Relaxed structures from a DFT study of these cases:
- methylsilane adsorbed on dried amorphous SiO2, with strained, exposed Si and 1.4 free OH per nm²
- the reaction SiH3Me → SiH2Me* + H* (opening one of the surface's Si-O bonds; SiH3Me = methylsilane) on dried amorphous SiO2, with strained, exposed Si and 1.4 free OH per nm²
- the reaction SiH3Me → SiCH5* + H* (SiH3Me = methylsilane) on dried amorphous SiO2, with strained, exposed Si and 1.4 free OH per nm²

They can include metastable forms and reference structures, such as a clean host or a free molecule. Learned potentials proposed many of the starting structures, and made any amorphous part.

A slab (CH14O58Si30), relaxed in r2SCAN+rVV10 with the first 34 atoms held:
103
Lattice="12.0481 0 0 -0.1842 12.0409 0 0 0 27.5" pbc="T T F"
H 6.495 8.504 6
H 1.397 2.37 6.221
H 5.891 4.253 6.189
H 11.44 11.547 6.236
O 0.269 11.59 6.618
O 0.771 2.226 6.933
O 8.161 3.645 7.092
H 10.634 4.226 7.212
Si 6.606 3.958 7.436
Si 6.571 8.685 7.449
Si 0.771 0.764 7.654
O 7.192 10.182 7.744
H 2.94 4.14 7.884
Si 9.444 3.98 8.027
O 5.941 2.668 8.148
O 7.549 7.546 8.092
O 5.076 8.57 8.086
O 2.237 0.405 8.21
O 6.488 5.182 8.481
O 9.145 0.083 8.704
O 11.695 0.874 8.784
O 9.067 5.368 8.81
O 3.884 10.753 8.875
O 9.703 2.679 8.951
Si 7.654 6.183 8.968
Si 7.948 10.878 9
Si 3.326 0.06 9.346
Si 10.2 1.178 9.301
Si 4.285 9.267 9.312
O 8.806 9.659 9.647
O 2.968 8.441 9.835
O 6.863 11.426 10.101
O 5.329 9.28 10.562
O 2.308 11.819 10.685
Si 2.982 4.297 9.353
O 3.081 5.889 9.516
Si 5.341 2.505 9.635
O 4.484 1.142 9.652
O 4.332 3.696 10.007
O 1.742 3.651 10.202
O 7.398 6.4 10.554
Si 2.865 7.04 10.601
O 6.59 2.646 10.651
O 10.468 1.079 10.87
O 1.404 6.786 11.261
Si 9.109 9.525 11.278
O 9.17 3.247 11.536
O 4.091 7.124 11.67
O 10.524 10.168 11.726
Si 7.072 11.623 11.681
O 8.12 0.937 11.85
Si 7.737 2.516 11.756
Si 1.368 3.328 11.757
O 9.015 7.995 11.786
Si 10.456 2.301 11.92
O 11.81 3.163 11.88
Si 7.739 7.007 12.018
Si 5.049 8.42 11.955
O 7.953 10.337 12.084
Si 2.029 0.297 12.16
O 2.092 1.939 12.223
O 6.45 7.864 12.519
O 0.312 11.918 12.495
O 5.793 11.929 12.642
O 1.779 4.63 12.68
Si 1.205 6.175 12.754
O 4.312 9.395 13.005
Si 11.336 10.764 13.008
O 7.232 2.961 13.197
O 8.069 5.893 13.15
O 10.21 1.604 13.338
O 11.744 6.121 13.347
O 2.824 11.647 13.257
O 0.222 9.564 13.564
H 4.54 3.957 13.703
O 1.941 7.327 13.661
Si 3.611 10.441 14.02
O 10.26 11.336 14.14
Si 9.333 0.522 14.227
Si 6.264 0.078 14.275
O 7.696 11.718 14.307
Si 1.203 8.587 14.414
Si 7.543 2.642 14.759
Si 8.275 5.693 14.767
H 1.937 2.808 14.917
Si 11.416 6.355 14.947
O 2.473 9.565 14.867
O 4.851 11.18 14.862
O 6.257 1.573 14.993
Si 3.993 4.166 15.068
H 3.367 5.511 15.13
O 9.81 6.149 15.108
O 8.824 1.735 15.257
O 7.876 4.161 15.276
O 0.107 7.781 15.367
H 3.293 1.843 15.526
C 2.807 2.82 15.575
O 7.338 6.711 15.603
O 0.117 5.245 15.866
H 6.473 6.395 15.872
H 5.154 4.2 16.006
H 11.714 4.409 15.998
H 2.46 2.984 16.597

A slab (CH14O58Si30), relaxed in r2SCAN+rVV10 with the first 34 atoms held:
103
Lattice="12.0481 0 0 -0.1842 12.0409 0 0 0 27.5" pbc="T T F"
H 6.495 8.504 6
H 1.397 2.37 6.221
H 5.891 4.253 6.189
H 11.44 11.547 6.236
O 0.269 11.59 6.618
O 0.771 2.226 6.933
O 8.161 3.645 7.092
H 10.634 4.226 7.212
Si 6.606 3.958 7.436
Si 6.571 8.685 7.449
Si 0.771 0.764 7.654
O 7.192 10.182 7.744
H 2.94 4.14 7.884
Si 9.444 3.98 8.027
O 5.941 2.668 8.148
O 7.549 7.546 8.092
O 5.076 8.57 8.086
O 2.237 0.405 8.21
O 6.488 5.182 8.481
O 9.145 0.083 8.704
O 11.695 0.874 8.784
O 9.067 5.368 8.81
O 3.884 10.753 8.875
O 9.703 2.679 8.951
Si 7.654 6.183 8.968
Si 7.948 10.878 9
Si 3.326 0.06 9.346
Si 10.2 1.178 9.301
Si 4.285 9.267 9.312
O 8.806 9.659 9.647
O 2.968 8.441 9.835
O 6.863 11.426 10.101
O 5.329 9.28 10.562
O 2.308 11.819 10.685
Si 2.923 4.275 9.375
Si 5.336 2.523 9.636
O 3.011 5.868 9.568
O 4.498 1.139 9.662
O 4.288 3.679 10.008
O 1.688 3.611 10.236
O 7.392 6.447 10.539
O 6.612 2.763 10.609
Si 2.862 7.049 10.634
O 10.428 1.027 10.887
Si 9.224 9.546 11.224
O 1.435 6.821 11.366
O 10.749 10.022 11.446
O 9.236 3.218 11.672
O 4.119 7.136 11.673
Si 7.156 11.655 11.668
O 8.051 1.037 11.82
Si 7.729 2.607 11.751
Si 1.345 3.261 11.806
O 9.047 8.041 11.772
O 11.816 2.97 12.043
Si 7.754 7.086 11.976
Si 5.058 8.444 11.956
Si 10.425 2.144 12.059
O 8.193 10.485 12.07
Si 2.085 0.284 12.172
O 2.157 1.915 12.25
O 6.484 7.95 12.508
O 0.372 11.866 12.466
O 1.752 4.579 12.701
O 5.908 11.83 12.691
Si 1.227 6.127 12.824
Si 11.515 10.555 12.776
O 4.337 9.393 13.035
O 7.149 3.154 13.131
O 8.065 5.973 13.096
O 0.49 9.395 13.256
O 2.887 11.65 13.271
O 11.747 6.118 13.378
O 10.115 1.406 13.479
O 2.024 7.173 13.812
O 10.353 10.91 13.858
Si 3.669 10.457 14.052
Si 6.347 0.112 14.3
Si 9.616 0.122 14.393
Si 1.294 8.535 14.375
O 7.791 11.831 14.47
Si 7.298 2.948 14.717
Si 8.166 5.921 14.722
O 6.219 1.664 14.882
O 2.52 9.553 14.877
O 4.919 11.203 14.889
Si 11.363 6.433 14.95
O 9.749 6.174 15.094
O 7.375 4.535 15.197
O 0.054 7.893 15.288
H 6.465 7.169 15.439
O 8.598 2.381 15.5
O 7.423 7.155 15.459
H 10.06 0.303 15.771
O 0.06 5.409 15.965
H 11.716 4.54 16.088
H 10.958 2.69 16.352
Si 9.539 2.776 16.8
H 9.276 4.181 17.191
H 9.469 0.613 18.01
C 9.196 1.645 18.224
H 8.133 1.672 18.476
H 9.753 1.975 19.104

A slab (CH14O58Si30), relaxed in r2SCAN+rVV10 with the first 34 atoms held:
103
Lattice="12.0481 0 0 -0.1842 12.0409 0 0 0 27.5" pbc="T T F"
H 6.495 8.504 6
H 1.397 2.37 6.221
H 5.891 4.253 6.189
H 11.44 11.547 6.236
O 0.269 11.59 6.618
O 0.771 2.226 6.933
O 8.161 3.645 7.092
H 10.634 4.226 7.212
Si 6.606 3.958 7.436
Si 6.571 8.685 7.449
Si 0.771 0.764 7.654
O 7.192 10.182 7.744
H 2.94 4.14 7.884
Si 9.444 3.98 8.027
O 5.941 2.668 8.148
O 7.549 7.546 8.092
O 5.076 8.57 8.086
O 2.237 0.405 8.21
O 6.488 5.182 8.481
O 9.145 0.083 8.704
O 11.695 0.874 8.784
O 9.067 5.368 8.81
O 3.884 10.753 8.875
O 9.703 2.679 8.951
Si 7.654 6.183 8.968
Si 7.948 10.878 9
Si 3.326 0.06 9.346
Si 10.2 1.178 9.301
Si 4.285 9.267 9.312
O 8.806 9.659 9.647
O 2.968 8.441 9.835
O 6.863 11.426 10.101
O 5.329 9.28 10.562
O 2.308 11.819 10.685
Si 2.976 4.296 9.356
O 3.064 5.888 9.528
Si 5.34 2.508 9.635
O 4.484 1.143 9.653
O 4.333 3.699 10.005
O 1.744 3.641 10.208
O 7.394 6.405 10.552
Si 2.862 7.043 10.61
O 6.589 2.652 10.65
O 10.465 1.077 10.868
O 1.409 6.801 11.291
Si 9.113 9.53 11.277
O 9.171 3.248 11.54
O 4.099 7.126 11.67
O 10.527 10.171 11.731
Si 7.072 11.626 11.681
Si 7.735 2.521 11.758
Si 1.37 3.323 11.768
O 9.018 7.999 11.784
O 8.114 0.942 11.85
Si 10.457 2.298 11.92
O 11.811 3.158 11.877
Si 7.743 7.009 12.011
Si 5.054 8.422 11.957
O 7.956 10.341 12.085
Si 2.033 0.293 12.161
O 2.1 1.934 12.228
O 6.46 7.873 12.525
O 0.316 11.916 12.496
O 5.797 11.927 12.648
O 1.79 4.627 12.681
Si 1.213 6.166 12.776
O 4.324 9.391 13.017
Si 11.343 10.762 13.013
O 8.075 5.897 13.142
O 7.224 2.971 13.196
O 2.838 11.641 13.246
O 10.204 1.59 13.329
O 11.751 6.107 13.368
O 0.233 9.557 13.554
O 1.949 7.306 13.7
Si 3.614 10.44 14.026
O 10.265 11.329 14.149
Si 9.338 0.52 14.233
Si 6.267 0.081 14.281
O 7.701 11.712 14.32
Si 1.205 8.584 14.422
H 3.503 2.734 14.484
H 0.447 2.595 14.709
Si 7.545 2.648 14.757
Si 8.258 5.692 14.762
O 2.475 9.565 14.868
O 4.859 11.176 14.868
O 6.267 1.575 14.994
Si 11.408 6.36 14.963
O 9.796 6.155 15.109
O 8.829 1.743 15.251
O 7.858 4.17 15.28
O 0.087 7.797 15.368
C 3.094 2.961 15.47
H 7.252 7.569 15.452
H 1.534 0.654 15.59
H 2.987 4.043 15.557
O 7.225 6.62 15.589
Si 1.444 2.134 15.714
O 0.101 5.281 15.919
H 11.732 4.423 16.031
H 3.812 2.622 16.218
H 0.874 2.442 17.053

A slab (CH14O58Si30), relaxed in r2SCAN+rVV10 with the first 34 atoms held:
103
Lattice="12.0481 0 0 -0.1842 12.0409 0 0 0 27.5" pbc="T T F"
H 6.495 8.504 6
H 1.397 2.37 6.221
H 5.891 4.253 6.189
H 11.44 11.547 6.236
O 0.269 11.59 6.618
O 0.771 2.226 6.933
O 8.161 3.645 7.092
H 10.634 4.226 7.212
Si 6.606 3.958 7.436
Si 6.571 8.685 7.449
Si 0.771 0.764 7.654
O 7.192 10.182 7.744
H 2.94 4.14 7.884
Si 9.444 3.98 8.027
O 5.941 2.668 8.148
O 7.549 7.546 8.092
O 5.076 8.57 8.086
O 2.237 0.405 8.21
O 6.488 5.182 8.481
O 9.145 0.083 8.704
O 11.695 0.874 8.784
O 9.067 5.368 8.81
O 3.884 10.753 8.875
O 9.703 2.679 8.951
Si 7.654 6.183 8.968
Si 7.948 10.878 9
Si 3.326 0.06 9.346
Si 10.2 1.178 9.301
Si 4.285 9.267 9.312
O 8.806 9.659 9.647
O 2.968 8.441 9.835
O 6.863 11.426 10.101
O 5.329 9.28 10.562
O 2.308 11.819 10.685
Si 2.924 4.276 9.375
Si 5.336 2.522 9.636
O 3.015 5.868 9.568
O 4.498 1.138 9.662
O 4.287 3.678 10.008
O 1.687 3.614 10.237
O 7.393 6.447 10.539
O 6.611 2.762 10.612
Si 2.867 7.049 10.635
O 10.428 1.025 10.887
Si 9.226 9.547 11.222
O 1.439 6.821 11.366
O 10.75 10.026 11.443
O 9.236 3.217 11.673
O 4.125 7.136 11.672
Si 7.156 11.655 11.667
O 8.051 1.036 11.823
Si 7.729 2.607 11.754
Si 1.345 3.262 11.807
O 9.052 8.042 11.774
O 11.816 2.967 12.045
Si 7.753 7.089 11.974
Si 5.06 8.446 11.959
Si 10.425 2.142 12.059
O 8.195 10.485 12.07
Si 2.087 0.285 12.173
O 2.158 1.917 12.249
O 6.497 7.972 12.501
O 0.373 11.869 12.468
O 1.747 4.579 12.704
O 5.909 11.829 12.691
Si 1.227 6.129 12.823
Si 11.517 10.556 12.773
O 4.333 9.399 13.029
O 7.153 3.153 13.136
O 8.061 5.984 13.101
O 0.491 9.396 13.25
O 2.889 11.654 13.273
O 11.743 6.124 13.372
O 10.115 1.401 13.479
O 2.019 7.175 13.813
O 10.351 10.903 13.858
Si 3.668 10.456 14.052
Si 6.346 0.111 14.3
Si 9.615 0.118 14.392
Si 1.295 8.538 14.373
O 7.79 11.814 14.475
Si 7.306 2.944 14.722
Si 8.145 5.923 14.727
O 6.225 1.661 14.883
Si 11.356 6.446 14.941
O 2.516 9.559 14.876
O 4.921 11.201 14.89
O 9.735 6.228 15.083
O 7.404 4.524 15.206
O 0.049 7.903 15.284
O 8.601 2.361 15.504
O 7.263 7.052 15.478
H 7.598 7.95 15.484
H 10.059 0.289 15.772
O 0.04 5.418 15.959
H 11.709 4.541 16.063
H 10.993 2.633 16.273
Si 9.592 2.777 16.76
H 9.39 4.203 17.105
H 9.355 0.652 18.014
C 9.264 1.715 18.238
H 8.258 1.9 18.621
H 9.973 1.959 19.032

A slab (CH14O58Si30), relaxed in r2SCAN+rVV10 with the first 34 atoms held:
103
Lattice="12.0481 0 0 -0.1842 12.0409 0 0 0 27.5" pbc="T T F"
H 6.495 8.504 6
H 1.397 2.37 6.221
H 5.891 4.253 6.189
H 11.44 11.547 6.236
O 0.269 11.59 6.618
O 0.771 2.226 6.933
O 8.161 3.645 7.092
H 10.634 4.226 7.212
Si 6.606 3.958 7.436
Si 6.571 8.685 7.449
Si 0.771 0.764 7.654
O 7.192 10.182 7.744
H 2.94 4.14 7.884
Si 9.444 3.98 8.027
O 5.941 2.668 8.148
O 7.549 7.546 8.092
O 5.076 8.57 8.086
O 2.237 0.405 8.21
O 6.488 5.182 8.481
O 9.145 0.083 8.704
O 11.695 0.874 8.784
O 9.067 5.368 8.81
O 3.884 10.753 8.875
O 9.703 2.679 8.951
Si 7.654 6.183 8.968
Si 7.948 10.878 9
Si 3.326 0.06 9.346
Si 10.2 1.178 9.301
Si 4.285 9.267 9.312
O 8.806 9.659 9.647
O 2.968 8.441 9.835
O 6.863 11.426 10.101
O 5.329 9.28 10.562
O 2.308 11.819 10.685
Si 2.973 4.296 9.355
O 3.063 5.888 9.527
Si 5.339 2.509 9.635
O 4.484 1.143 9.653
O 4.329 3.698 10.005
O 1.741 3.643 10.208
O 7.399 6.402 10.554
Si 2.86 7.043 10.608
O 6.586 2.661 10.651
O 10.472 1.082 10.868
O 1.407 6.8 11.287
Si 9.11 9.53 11.28
O 9.171 3.253 11.534
O 4.094 7.126 11.671
O 10.523 10.172 11.738
Si 7.073 11.628 11.68
O 8.117 0.945 11.832
Si 7.737 2.522 11.751
Si 1.37 3.325 11.768
O 9.016 7.998 11.787
Si 10.456 2.304 11.918
O 11.812 3.163 11.883
Si 7.743 7.008 12.017
Si 5.053 8.422 11.955
O 7.953 10.341 12.085
Si 2.032 0.293 12.161
O 2.099 1.935 12.228
O 6.451 7.86 12.522
O 0.316 11.917 12.497
O 5.799 11.935 12.646
O 1.796 4.628 12.681
Si 1.216 6.168 12.773
O 4.324 9.391 13.016
Si 11.342 10.764 13.017
O 8.069 5.888 13.146
O 7.231 2.964 13.194
O 2.837 11.641 13.246
O 10.195 1.601 13.328
O 11.756 6.108 13.368
O 0.233 9.56 13.56
O 1.954 7.308 13.697
Si 3.618 10.443 14.024
Si 9.342 0.529 14.239
O 10.272 11.342 14.155
Si 6.269 0.084 14.28
O 7.705 11.729 14.312
Si 1.208 8.585 14.422
H 3.475 2.787 14.488
H 0.435 2.545 14.741
Si 7.545 2.649 14.757
Si 8.279 5.701 14.765
O 2.48 9.565 14.869
O 4.859 11.182 14.866
O 6.265 1.579 14.997
Si 11.423 6.354 14.966
O 9.818 6.121 15.116
O 8.831 1.754 15.26
O 7.827 4.18 15.277
O 0.099 7.792 15.371
C 3.075 2.975 15.485
H 1.581 0.622 15.594
H 2.929 4.05 15.601
H 6.441 6.628 15.647
O 7.387 6.765 15.594
Si 1.452 2.097 15.733
O 0.131 5.274 15.913
H 11.756 4.419 16.026
H 3.814 2.639 16.214
H 0.888 2.379 17.081

A slab (CH14O58Si30), relaxed in r2SCAN+rVV10 with the first 34 atoms held:
103
Lattice="12.0481 0 0 -0.1842 12.0409 0 0 0 27.5" pbc="T T F"
H 6.495 8.504 6
H 1.397 2.37 6.221
H 5.891 4.253 6.189
H 11.44 11.547 6.236
O 0.269 11.59 6.618
O 0.771 2.226 6.933
O 8.161 3.645 7.092
H 10.634 4.226 7.212
Si 6.606 3.958 7.436
Si 6.571 8.685 7.449
Si 0.771 0.764 7.654
O 7.192 10.182 7.744
H 2.94 4.14 7.884
Si 9.444 3.98 8.027
O 5.941 2.668 8.148
O 7.549 7.546 8.092
O 5.076 8.57 8.086
O 2.237 0.405 8.21
O 6.488 5.182 8.481
O 9.145 0.083 8.704
O 11.695 0.874 8.784
O 9.067 5.368 8.81
O 3.884 10.753 8.875
O 9.703 2.679 8.951
Si 7.654 6.183 8.968
Si 7.948 10.878 9
Si 3.326 0.06 9.346
Si 10.2 1.178 9.301
Si 4.285 9.267 9.312
O 8.806 9.659 9.647
O 2.968 8.441 9.835
O 6.863 11.426 10.101
O 5.329 9.28 10.562
O 2.308 11.819 10.685
Si 2.924 4.276 9.375
Si 5.337 2.522 9.636
O 3.015 5.868 9.568
O 4.498 1.138 9.662
O 4.288 3.678 10.008
O 1.688 3.613 10.238
O 7.394 6.447 10.539
O 6.614 2.76 10.608
Si 2.868 7.049 10.634
O 10.425 1.024 10.887
Si 9.227 9.547 11.222
O 1.44 6.82 11.367
O 10.751 10.026 11.444
O 9.236 3.215 11.677
O 4.126 7.136 11.672
Si 7.156 11.654 11.668
O 8.048 1.037 11.829
Si 7.727 2.607 11.754
Si 1.345 3.26 11.807
O 9.053 8.042 11.773
O 11.816 2.965 12.043
Si 7.754 7.089 11.974
Si 5.061 8.446 11.959
Si 10.425 2.14 12.059
O 8.196 10.486 12.07
Si 2.087 0.283 12.174
O 2.157 1.915 12.25
O 6.498 7.973 12.501
O 0.373 11.867 12.47
O 1.745 4.577 12.705
O 5.909 11.824 12.692
Si 1.226 6.127 12.823
Si 11.517 10.554 12.775
O 4.334 9.397 13.03
O 7.144 3.159 13.132
O 8.064 5.985 13.1
O 0.49 9.393 13.252
O 2.889 11.651 13.273
O 11.742 6.122 13.369
O 10.118 1.397 13.478
O 2.018 7.172 13.813
O 10.351 10.9 13.861
Si 3.668 10.454 14.053
Si 6.346 0.109 14.3
Si 9.615 0.117 14.392
Si 1.294 8.535 14.375
O 7.79 11.812 14.478
Si 7.303 2.947 14.717
Si 8.147 5.922 14.727
O 6.225 1.659 14.88
Si 11.358 6.441 14.94
O 2.515 9.557 14.877
O 4.921 11.199 14.891
O 9.737 6.221 15.085
O 7.4 4.526 15.204
O 0.048 7.899 15.285
O 8.603 2.365 15.491
O 7.265 7.053 15.477
H 7.596 7.953 15.471
H 10.061 0.293 15.771
H 11.747 4.521 16.028
O 0.048 5.413 15.953
H 10.971 2.635 16.326
Si 9.558 2.761 16.78
H 9.326 4.177 17.152
H 9.309 0.603 17.964
C 9.194 1.656 18.219
H 8.171 1.815 18.567
H 9.869 1.882 19.048

A slab (H8O58Si29), relaxed in r2SCAN+rVV10 with the first 34 atoms held:
95
Lattice="12.0481 0 0 -0.1842 12.0409 0 0 0 27.5" pbc="T T F"
H 6.495 8.504 6
H 1.397 2.37 6.221
H 5.891 4.253 6.189
H 11.44 11.547 6.236
O 0.269 11.59 6.618
O 0.771 2.226 6.933
O 8.161 3.645 7.092
H 10.634 4.226 7.212
Si 6.606 3.958 7.436
Si 6.571 8.685 7.449
Si 0.771 0.764 7.654
O 7.192 10.182 7.744
H 2.94 4.14 7.884
Si 9.444 3.98 8.027
O 5.941 2.668 8.148
O 7.549 7.546 8.092
O 5.076 8.57 8.086
O 2.237 0.405 8.21
O 6.488 5.182 8.481
O 9.145 0.083 8.704
O 11.695 0.874 8.784
O 9.067 5.368 8.81
O 3.884 10.753 8.875
O 9.703 2.679 8.951
Si 7.654 6.183 8.968
Si 7.948 10.878 9
Si 3.326 0.06 9.346
Si 10.2 1.178 9.301
Si 4.285 9.267 9.312
O 8.806 9.659 9.647
O 2.968 8.441 9.835
O 6.863 11.426 10.101
O 5.329 9.28 10.562
O 2.308 11.819 10.685
Si 2.98 4.294 9.355
O 3.068 5.887 9.521
Si 5.341 2.505 9.634
O 4.483 1.143 9.652
O 4.337 3.699 10.006
O 1.748 3.64 10.206
O 6.596 2.64 10.643
O 7.396 6.401 10.553
Si 2.861 7.041 10.604
O 10.465 1.078 10.87
O 1.405 6.797 11.276
Si 9.109 9.524 11.278
O 9.172 3.246 11.542
O 4.093 7.122 11.668
O 10.525 10.163 11.727
Si 7.071 11.622 11.682
Si 7.737 2.516 11.755
Si 1.374 3.322 11.764
O 9.013 7.994 11.786
O 8.118 0.937 11.861
Si 10.46 2.3 11.921
O 11.814 3.162 11.879
Si 7.738 7.006 12.017
Si 5.049 8.419 11.954
O 7.954 10.337 12.084
Si 2.029 0.292 12.161
O 2.093 1.932 12.23
O 6.448 7.86 12.521
O 0.312 11.911 12.495
O 5.792 11.924 12.642
O 1.79 4.627 12.677
Si 1.21 6.166 12.763
O 4.311 9.387 13.009
Si 11.335 10.759 13.01
O 8.063 5.887 13.147
O 7.213 2.974 13.186
O 10.22 1.6 13.337
O 2.822 11.635 13.255
O 11.747 6.11 13.351
O 0.223 9.557 13.563
O 1.947 7.307 13.686
Si 3.609 10.435 14.023
O 10.255 11.334 14.138
Si 9.329 0.526 14.222
Si 6.259 0.076 14.277
O 7.694 11.72 14.314
Si 1.2 8.578 14.418
Si 7.524 2.648 14.747
Si 8.271 5.695 14.765
O 2.472 9.556 14.87
O 4.853 11.17 14.863
O 6.249 1.575 14.983
Si 11.417 6.343 14.951
O 9.814 6.108 15.11
O 8.816 1.755 15.236
O 7.81 4.176 15.276
O 0.094 7.778 15.366
O 7.386 6.761 15.599
H 6.448 6.593 15.705
O 0.133 5.252 15.878
H 11.76 4.398 15.993

A slab (CH14O58Si30), relaxed in r2SCAN+rVV10 with the first 34 atoms held:
103
Lattice="12.0481 0 0 -0.1842 12.0409 0 0 0 27.5" pbc="T T F"
H 6.495 8.504 6
H 1.397 2.37 6.221
H 5.891 4.253 6.189
H 11.44 11.547 6.236
O 0.269 11.59 6.618
O 0.771 2.226 6.933
O 8.161 3.645 7.092
H 10.634 4.226 7.212
Si 6.606 3.958 7.436
Si 6.571 8.685 7.449
Si 0.771 0.764 7.654
O 7.192 10.182 7.744
H 2.94 4.14 7.884
Si 9.444 3.98 8.027
O 5.941 2.668 8.148
O 7.549 7.546 8.092
O 5.076 8.57 8.086
O 2.237 0.405 8.21
O 6.488 5.182 8.481
O 9.145 0.083 8.704
O 11.695 0.874 8.784
O 9.067 5.368 8.81
O 3.884 10.753 8.875
O 9.703 2.679 8.951
Si 7.654 6.183 8.968
Si 7.948 10.878 9.001
Si 3.326 0.06 9.347
Si 10.2 1.178 9.301
Si 4.285 9.267 9.312
O 8.806 9.659 9.647
O 2.968 8.441 9.835
O 6.863 11.426 10.101
O 5.329 9.28 10.562
O 2.308 11.819 10.685
Si 2.931 4.256 9.376
Si 5.337 2.512 9.621
O 3.016 5.851 9.562
O 4.498 1.133 9.66
O 4.298 3.669 10.021
O 1.693 3.559 10.214
O 6.681 2.712 10.494
O 7.384 6.437 10.537
Si 2.867 7.038 10.623
O 10.347 0.997 10.886
Si 9.178 9.571 11.262
O 1.45 6.773 11.361
O 10.676 10.035 11.633
Si 7.669 2.642 11.745
O 4.123 7.128 11.66
Si 7.092 11.67 11.688
Si 1.333 3.193 11.778
O 9.204 3.186 11.776
O 9.018 8.051 11.768
Si 5.062 8.432 11.949
O 7.946 1.068 11.963
O 11.801 2.895 12.01
Si 7.745 7.077 11.971
Si 10.398 2.085 12.079
O 8.131 10.502 12.101
Si 2.074 0.241 12.173
O 2.146 1.867 12.256
O 6.477 7.929 12.512
O 0.379 11.789 12.453
O 1.762 4.493 12.671
O 5.786 11.828 12.653
Si 1.246 6.033 12.795
Si 11.673 10.41 12.85
O 6.88 3.343 12.949
O 0.733 9.23 13.045
O 4.364 9.385 13.032
O 8.075 5.966 13.083
O 11.752 6.013 13.315
O 2.843 11.59 13.279
O 10.162 1.242 13.457
O 2.071 7.008 13.825
Si 3.642 10.408 14.046
Si 6.14 0.209 14.255
Si 1.369 8.412 14.306
O 10.898 10.596 14.261
Si 7.086 3.056 14.523
O 7.562 11.977 14.54
Si 9.08 0.922 14.652
O 5.976 1.802 14.733
Si 8.155 5.909 14.705
Si 11.36 6.35 14.876
O 2.572 9.424 14.861
O 4.813 11.241 14.899
O 8.492 2.405 14.964
O 9.75 6.108 15.067
O 7.282 4.562 15.162
O 0.049 7.82 15.153
H 6.514 7.207 15.474
O 7.472 7.17 15.455
H 9.806 0.456 15.814
O 0.055 5.352 15.919
Si 11.335 10.717 15.86
H 11.657 4.53 16.131
H 0.582 10.045 16.081
H 11.809 0.093 16.185
H 9.973 8.882 16.724
H 9.028 10.367 16.685
C 10.014 9.957 16.907
H 10.224 10.115 17.967

A slab (CH14O58Si30), relaxed in r2SCAN+rVV10 with the first 34 atoms held:
103
Lattice="12.0481 0 0 -0.1842 12.0409 0 0 0 27.5" pbc="T T F"
H 6.495 8.504 6
H 1.397 2.37 6.221
H 5.891 4.253 6.189
H 11.44 11.547 6.236
O 0.269 11.59 6.618
O 0.771 2.226 6.933
O 8.161 3.645 7.092
H 10.634 4.226 7.212
Si 6.606 3.958 7.436
Si 6.571 8.685 7.449
Si 0.771 0.764 7.654
O 7.192 10.182 7.744
H 2.94 4.14 7.884
Si 9.444 3.98 8.027
O 5.941 2.668 8.148
O 7.549 7.546 8.092
O 5.076 8.57 8.086
O 2.237 0.405 8.21
O 6.488 5.182 8.481
O 9.145 0.083 8.704
O 11.695 0.874 8.784
O 9.067 5.368 8.81
O 3.884 10.753 8.875
O 9.703 2.679 8.951
Si 7.654 6.183 8.968
Si 7.948 10.878 9.001
Si 3.326 0.06 9.347
Si 10.2 1.178 9.301
Si 4.285 9.267 9.312
O 8.806 9.659 9.647
O 2.968 8.441 9.835
O 6.863 11.426 10.101
O 5.329 9.28 10.562
O 2.308 11.819 10.685
Si 2.922 4.276 9.38
Si 5.34 2.523 9.638
O 3.004 5.868 9.582
O 4.498 1.139 9.663
O 4.288 3.679 10.008
O 1.686 3.618 10.249
O 7.401 6.446 10.542
O 6.619 2.766 10.609
Si 2.866 7.054 10.645
O 10.426 1.013 10.882
Si 9.234 9.547 11.218
O 1.445 6.831 11.397
O 10.762 10.025 11.421
O 9.247 3.199 11.702
O 4.126 7.142 11.68
Si 7.158 11.655 11.668
O 8.046 1.038 11.828
Si 7.728 2.61 11.762
Si 1.342 3.26 11.817
O 9.06 8.044 11.775
Si 7.762 7.089 11.977
Si 5.067 8.449 11.961
Si 10.429 2.11 12.07
O 11.818 2.946 12.059
O 8.208 10.491 12.064
Si 2.093 0.289 12.173
O 2.167 1.92 12.253
O 6.504 7.974 12.499
O 0.379 11.872 12.47
O 1.734 4.578 12.722
O 5.912 11.824 12.693
Si 1.23 6.132 12.849
Si 11.537 10.543 12.751
O 4.343 9.403 13.032
O 7.14 3.165 13.135
O 8.07 5.989 13.109
O 0.544 9.389 13.181
O 2.902 11.665 13.269
O 11.756 6.131 13.425
O 10.141 1.315 13.46
O 2.025 7.169 13.853
O 10.379 10.841 13.858
Si 3.686 10.472 14.048
Si 6.369 0.101 14.303
Si 9.621 0.05 14.386
Si 1.315 8.57 14.351
O 7.797 11.756 14.457
Si 7.373 2.934 14.714
Si 8.154 5.927 14.738
O 6.293 1.647 14.897
O 2.527 9.581 14.871
O 4.932 11.208 14.894
Si 11.341 6.528 14.97
H 11.743 3.091 15.122
O 9.732 6.295 15.092
O 7.46 4.509 15.219
O 0.049 7.994 15.268
O 8.713 2.352 15.401
O 7.236 7.033 15.481
H 7.565 7.933 15.516
H 10.019 0.187 15.781
H 11.843 1.488 15.869
C 11.56 2.526 16.036
O -0.08 5.51 16.07
H 0.777 5.752 16.426
Si 9.806 2.708 16.611
H 0.163 2.943 16.807
H 9.539 4.088 17.07
H 9.519 1.77 17.724
